Relaxed surfaces of NOF3 (Cc)

Miller indices refer to the conventional cell with roughly a = 8.3 Å, b = 4.2 Å, c = 8.2 Å, beta = 119.8°. A slab's termination, or an adsorbate's site, needn't be the most stable one. Unless it was free, the lattice is the bulk crystal's, which may come from another functional.

A (11-1) slab (18 F, 6 N and 6 O atoms), relaxed in r2SCAN+rVV10 with the first 10 atoms held:
30
Lattice="4.6614 0 0 1.0424 7.3007 0 0 0 22.3191" pbc="T T F"
F 5.072 6.91 10.094
O 0.715 3.962 10.203
F 3.428 1.726 10.352
N 3.179 0.421 10.928
O 2.083 0.093 11.047
N 1.205 3.99 11.243
F 2.591 4.369 11.319
F 1.223 2.765 12.003
F 3.984 0.512 12.117
F 5.302 4.891 12.225
F 1.298 0.571 6.431
O 2.637 4.888 6.534
F 0.672 2.675 6.716
N 0.434 1.362 7.274
O 4.003 1.02 7.38
N 3.104 4.926 7.585
F 4.487 5.312 7.685
F 3.112 3.709 8.354
F 1.229 1.444 8.467
F 2.516 5.831 8.547
F 3.138 5.98 13.73
O 3.528 2.982 13.893
F 1.487 0.797 13.967
N 2.292 6.798 14.565
O 1.198 6.467 14.699
N 3.99 3.053 14.945
F 0.711 3.45 15.042
F 4.005 1.857 15.748
F 3.103 6.908 15.741
F 3.392 3.978 15.875

A (100) slab (18 F, 6 N and 6 O atoms), relaxed in r2SCAN+rVV10 with the first 10 atoms held:
30
Lattice="4.2059 0 0 0 8.255 0 0 0 21.7037" pbc="T T F"
F 2.07 3.305 10.022
F 2.136 7.433 10.022
O 0.563 0.75 10.139
O 3.643 4.877 10.139
N 1.233 0.044 10.751
N 2.972 4.172 10.751
F 3.616 3.207 11.603
F 0.59 7.335 11.603
F 2.156 0.645 11.682
F 2.049 4.772 11.682
F 4.16 1.263 6.457
O 2.611 2.857 6.512
F 0.046 5.39 6.457
O 1.595 6.984 6.512
N 3.272 2.167 7.153
N 0.934 6.294 7.153
F 2.616 1.245 8.041
F 1.59 5.372 8.041
F 4.2 2.791 8.061
F 0.006 6.918 8.061
F 4.184 1.153 13.632
F 0.022 5.281 13.632
O 1.556 2.722 13.709
O 2.65 6.849 13.709
N 0.898 2.022 14.342
N 3.308 6.149 14.342
F 1.558 1.062 15.182
F 2.648 5.189 15.182
F 0.002 2.627 15.289
F 4.204 6.754 15.289

A (001) slab (12 F, 4 N and 4 O atoms), relaxed in r2SCAN+rVV10 with the first 10 atoms held:
20
Lattice="4.2059 0 0 -2.103 4.1601 0 0 0 25.6355" pbc="T T F"
F 2.049 1.496 9.994
O 3.643 0.121 10.701
N 2.972 1.01 10.989
F -0.59 2.237 11.375
F 2.07 0.833 12.108
F 2.156 3.628 13.528
O 0.563 2.253 14.235
N 1.233 3.142 14.523
F 2.693 0.209 14.908
F 2.136 2.965 15.642
F 0.043 3.513 6.428
O 2.687 2.121 7.168
N -0.862 3.026 7.438
F 0.578 0.089 7.805
F 0.047 2.882 8.552
F -0.063 1.581 17.072
O 1.532 0.223 17.811
N 0.856 1.113 18.084
F 1.493 2.351 18.452
F -0.045 0.949 19.196

A (110) slab (18 F, 6 N and 6 O atoms), relaxed in r2SCAN+rVV10 with the first 12 atoms held:
30
Lattice="4.6614 0 0 -0.8551 7.325 0 0 0 23.5371" pbc="T T F"
F 3.984 3.618 9.834
O 3.479 6.651 10.082
F 1.549 0.232 10.849
N -0.692 7.191 10.971
F 1.531 4.783 11.32
F 4.259 1.136 11.377
F 2.132 2.817 12.146
F -0.675 6.505 12.238
N 1.282 3.936 12.468
O 0.186 3.71 12.734
F 2.086 4.604 13.455
O 2.436 0.312 13.704
O 0.741 5.647 6.409
F 2.591 6.574 7.215
N 1.202 6.205 7.305
F 1.478 0.152 7.667
F 3.417 3.8 7.702
F 4.03 1.836 8.517
F 1.186 5.543 8.582
N 3.177 2.95 8.848
O 2.083 2.719 9.118
F 4.301 1.24 14.476
N 2.915 0.866 14.591
F -0.389 5.738 14.933
F 2.338 2.135 14.976
F 0.192 3.794 15.821
F 2.929 0.198 15.866
N 4.008 4.922 16.101
O 2.908 4.711 16.363
F 0.141 5.613 17.078

A (10-1) slab (18 F, 6 N and 6 O atoms), relaxed in r2SCAN+rVV10 with the first 10 atoms held:
30
Lattice="4.2059 0 0 0 8.1485 0 0 0 22.3073" pbc="T T F"
O 1.54 2.912 10.068
O 0.563 6.986 10.068
F 2.156 0.136 10.909
F 4.152 4.21 10.909
N 0.87 3.105 10.983
N 1.233 7.179 10.983
F 4.173 2.046 11.386
F 2.136 6.121 11.386
F 1.513 3.381 12.239
F 0.59 7.455 12.239
O 3.597 0.874 6.401
O 2.712 4.949 6.401
N 2.952 1.046 7.339
F 2.027 2.155 7.311
N 3.357 5.12 7.339
F 0.076 6.229 7.311
F 0.044 4.055 7.739
F 2.059 8.13 7.739
F 3.624 1.295 8.58
F 2.685 5.369 8.58
O 2.693 0.94 13.708
O 3.616 5.014 13.708
N 3.369 1.077 14.629
F 0.086 2.188 14.615
N 2.94 5.151 14.629
F 2.017 6.262 14.615
F 2.032 4.071 14.954
F 0.071 8.146 14.954
F 2.739 1.274 15.899
F 3.57 5.348 15.899

A (201) slab (24 F, 8 N and 8 O atoms), relaxed in r2SCAN+rVV10 with the first 17 atoms held:
40
Lattice="4.2059 0 0 2.103 10.9971 0 0 0 24.3236" pbc="T T F"
O 1.54 6.882 9.754
N 5.075 6.016 10.105
F 4.239 9.338 10.471
F 1.513 4.828 10.598
O 2.666 10.787 11.091
F 4.152 6.283 11.179
N 3.336 9.921 11.441
F 2.07 2.245 11.807
F 2.693 8.733 11.935
O 3.643 3.695 12.427
F 4.259 10.188 12.516
N 2.972 2.829 12.778
F 2.136 6.15 13.144
F 3.616 1.641 13.272
O 4.769 7.6 13.764
F 2.049 3.096 13.853
N 5.439 6.734 14.115
F 2.088 8.65 6.443
O 3.656 10.11 7.028
N 2.991 9.245 7.396
F 4.125 1.482 7.763
F 3.643 8.066 7.899
O 2.581 2.978 8.33
F 2.079 9.522 8.478
N 3.243 2.117 8.714
F 4.179 5.433 9.133
F 2.586 0.961 9.263
F 4.174 2.416 9.772
F 2.095 10.024 14.53
F 4.792 5.544 14.606
O 1.58 0.479 15.101
F 2.147 6.997 15.193
N 3.025 10.61 15.475
F 4.256 2.927 15.833
F 3.685 9.425 15.953
O 2.728 4.401 16.502
F 2.138 10.875 16.577
N 3.366 3.498 16.822
F 2.68 2.315 17.262
F 4.284 3.687 17.916

A (31-1) slab (30 F, 10 N and 10 O atoms), relaxed in r2SCAN+rVV10 with the first 16 atoms held:
50
Lattice="7.3748 0 0 1.7398 7.354 0 0 0 24.1791" pbc="T T F"
F 7.426 1.749 10.378
F 6.539 3.722 10.858
F 4.872 6.156 10.878
F 4.573 1.537 11.039
O 7.942 6.409 11.02
O 3.664 3.505 11.55
F 2.551 1.623 11.94
N 3.761 2.403 11.868
N 8.422 6.368 12.065
F 2.374 6.928 12.214
F 1.251 5.073 12.658
F 7.738 7.047 13.138
F 4.331 2.126 13.159
O 7.402 2.38 13.301
F 5.772 4.862 13.319
O 4.863 6.829 13.83
O 7.304 7.041 6.439
F 4.021 2.263 6.532
O 3.076 4.229 6.953
F 1.95 2.348 7.311
N 3.161 3.133 7.295
N 7.788 7.024 7.484
F 7.38 0.213 7.61
F 7.973 5.741 8.108
F 5.379 0.383 8.54
F 3.654 2.881 8.621
O 6.733 3.079 8.741
F 5.119 5.57 8.761
O 2.479 0.187 9.272
N 4.309 6.439 9.59
F 3.094 5.665 9.656
N 7.217 3.042 9.785
F 1.169 3.603 9.925
F 3.752 4.948 14.228
N 4.962 5.729 14.154
N 7.895 2.33 14.339
F 1.845 2.896 14.476
F 0.737 1.032 14.916
F 7.223 2.991 15.429
F 5.534 5.457 15.437
F 5.209 0.809 15.588
O 8.606 5.693 15.575
O 4.344 2.794 16.11
N 4.44 1.696 16.441
F 3.228 0.932 16.576
N 1.701 5.656 16.626
F 2.987 6.291 16.801
F 1.977 4.36 17.187
F 5.061 1.435 17.707
F 8.341 6.256 17.703

A (20-1) slab (18 F, 6 N and 6 O atoms), relaxed in r2SCAN+rVV10 with the first 12 atoms held:
30
Lattice="4.2059 0 0 -2.103 7.0686 0 0 0 25.4249" pbc="T T F"
O 2.666 2.016 10.62
F 1.513 4.877 10.646
F 0.033 0.599 11.311
N 3.336 1.715 11.504
F 0.054 2.703 12.005
F 2.693 1.312 12.726
O -0.563 5.52 12.699
F 2.07 4.103 13.39
N -1.233 5.219 13.584
F 2.049 6.206 14.085
O 0.563 1.954 14.779
F -0.59 4.815 14.805
O 0.533 2.016 6.449
F 2.057 0.584 7.202
N 1.188 1.727 7.351
F 2.131 2.709 7.825
O 1.549 5.566 8.537
F 0.525 1.386 8.577
F -0.036 4.166 9.235
N 0.876 5.276 9.425
F -0.04 6.273 9.917
F 2.129 0.518 15.447
N 1.223 1.63 15.665
F 2.145 2.603 16.198
F 0.572 1.198 16.864
O 1.516 5.438 16.859
F -0.097 4.037 17.481
N 0.847 5.105 17.735
F -0.03 6.091 18.311
F 1.488 4.602 18.914

A (111) slab (24 F, 8 N and 8 O atoms), relaxed in r2SCAN+rVV10 with the first 18 atoms held:
40
Lattice="4.6614 0 0 1.9089 9.0659 0 0 0 24.7792" pbc="T T F"
O 4.334 1.599 10.431
F 1.549 2.737 10.772
N 5.943 6.779 10.777
F 4.259 3.776 10.895
F 2.132 5.624 10.929
N 4.824 2.449 11.03
O 4.847 6.678 11.111
F 2.086 7.786 11.415
F 2.386 0.381 12.313
F 4.842 2.327 12.467
O 2.436 3.95 13.357
N 2.137 0.063 13.703
F 4.313 5.087 13.699
F 2.362 6.126 13.821
F 4.896 7.975 13.855
N 2.927 4.8 13.957
O 2.95 9.029 14.037
F 2.941 1.071 14.341
F 3.477 4.823 6.463
O 3.493 8.32 7.414
F 3.452 0.378 7.834
N 3.21 4.467 7.832
F 1.503 1.419 7.917
N 2.057 0.092 8.046
F 4.044 3.296 7.962
O 2.109 4.371 8.153
F 4.022 5.443 8.514
F 1.531 7.098 9.388
F 3.942 9.008 9.477
F 5.186 2.732 15.281
F 2.945 4.677 15.392
O 5.192 6.295 16.331
F 2.425 7.427 16.603
N 4.898 2.413 16.663
F 1.066 1.252 16.836
F 5.142 8.474 16.774
N 5.705 7.15 16.907
O 3.792 2.329 16.969
F 1.035 3.409 17.327
F 5.771 7.041 18.34

A (11-2) slab (24 F, 8 N and 8 O atoms), relaxed in r2SCAN+rVV10 with the first 18 atoms held:
40
Lattice="4.6614 0 0 -1.7216 9.0069 0 0 0 25.8378" pbc="T T F"
F 2.538 4.177 10.541
O 0.362 6.942 10.473
N 1.457 7.29 10.496
F 1.707 8.717 10.495
O 0.715 1.816 11.261
F 2.262 6.894 11.621
N 1.205 1.422 12.224
F 2.591 1.738 12.447
F 0.41 4.558 12.351
F -0.499 9.002 12.426
O 3.126 4.616 13.419
N -0.44 4.964 13.442
F -0.191 6.39 13.441
F 0.64 1.851 13.487
O 1.757 8.496 14.207
F 0.365 4.567 14.566
N 2.248 8.102 15.17
F 3.174 2.231 15.296
F 1.257 0.123 6.458
O 3.971 0.289 7.508
N 0.422 0.583 7.537
F 0.74 1.992 7.527
O 2.611 4.152 8.316
F 1.199 0.154 8.67
N 3.101 3.755 9.279
F 2.307 6.884 9.403
F 3.122 2.329 9.475
F -0.174 4.072 9.499
F 2.276 6.674 15.365
F -1.028 8.424 15.394
O 1.234 2.271 16.382
N 2.326 2.635 16.395
F 2.554 4.064 16.376
F 1.681 8.523 16.428
O -0.075 6.136 17.163
F 3.139 2.259 17.512
N 0.382 5.78 18.158
F 0.365 4.363 18.427
F 1.774 6.073 18.397
F -0.198 6.282 19.373

A (31-2) slab (30 F, 10 N and 10 O atoms), relaxed in r2SCAN+rVV10 with the first 20 atoms held:
50
Lattice="7.3748 0 0 -1.8582 7.325 0 0 0 24.6443" pbc="T T F"
N 2.921 5.512 10.562
F -0.789 7.138 10.64
F 0.994 2.882 11.038
O -0.813 4.182 11.096
F 3.733 6.596 11.074
F 6.358 1.977 11.258
F 3.492 4.406 11.282
F 1.711 5.724 11.317
N -0.333 3.222 11.508
O 3.483 1.408 11.709
N 3.58 1.505 12.851
F -0.13 3.131 12.929
F -0.206 6.2 13.328
O 7.221 0.176 13.386
F 4.392 2.589 13.363
F 5.159 5.295 13.548
F 4.15 0.399 13.571
F 2.37 1.717 13.606
N -1.533 6.54 13.798
O 2.283 4.726 13.998
F 0.284 2.702 6.552
O -0.353 4.828 6.556
F 1.799 4.306 6.741
N 0.398 4.071 6.989
O 4.014 1.987 7.073
N 4.132 2.142 8.208
F 0.417 3.886 8.415
F 4.981 3.227 8.647
F 0.319 6.892 8.742
O 0.359 0.852 8.814
F 4.687 1.059 8.973
F 2.943 2.422 8.968
F 5.692 5.971 8.986
N -1.008 7.223 9.228
O 2.825 5.415 9.419
N 2.395 4.855 15.137
F -1.329 6.45 15.213
F 0.465 2.211 15.6
F 3.197 5.96 15.606
O 6.008 3.47 15.75
F 5.867 1.26 15.935
F 2.985 3.777 15.878
F 1.191 5.07 15.903
N 6.532 2.524 16.143
O 2.97 0.759 16.281
N 3.091 0.844 17.423
F -0.564 2.448 17.544
F 3.737 2.031 17.935
F 1.999 7.154 18.09
F 1.894 0.837 18.218

A (20-3) slab (24 F, 8 N and 8 O atoms), relaxed in r2SCAN+rVV10 with the first 20 atoms held:
40
Lattice="4.2059 0 0 -2.103 10.8372 0 0 0 27.0196" pbc="T T F"
F -2.049 10.735 10.89
F -0.59 3.401 11.064
N 1.233 9.718 11.327
O 1.54 5.39 11.886
F 2.136 8.854 12.06
F -0.054 6.893 12.247
F 0.59 10.396 12.42
N 0.87 5.876 12.684
O 0.563 1.548 13.243
F -0.033 5.012 13.417
F 2.156 3.052 13.604
F 1.513 6.555 13.777
N 1.233 2.034 14.041
O -0.563 8.543 14.599
F 2.136 1.17 14.773
F 2.049 10.047 14.96
F 0.59 2.713 15.133
N -1.233 9.029 15.397
O 2.666 4.701 15.956
F 2.07 8.166 16.13
O -0.365 9.601 6.635
F 0.164 0.326 6.75
N -1.025 10.223 7.346
F 2.287 9.504 8.217
F 1.738 0.238 8.298
O 3.664 2.226 9.179
F 2.085 3.75 9.507
N 2.985 2.723 9.965
O 0.563 9.23 10.528
F 2.064 1.874 10.686
F 0.058 6.199 16.326
F -0.59 9.709 16.483
N -0.872 5.183 16.761
F 0.015 4.317 17.493
F 2.686 5.866 17.846
O 0.488 7.875 18.698
F 2.02 9.47 18.888
N 1.147 8.464 19.437
F 2.082 7.71 20.232
F 0.488 9.224 20.461
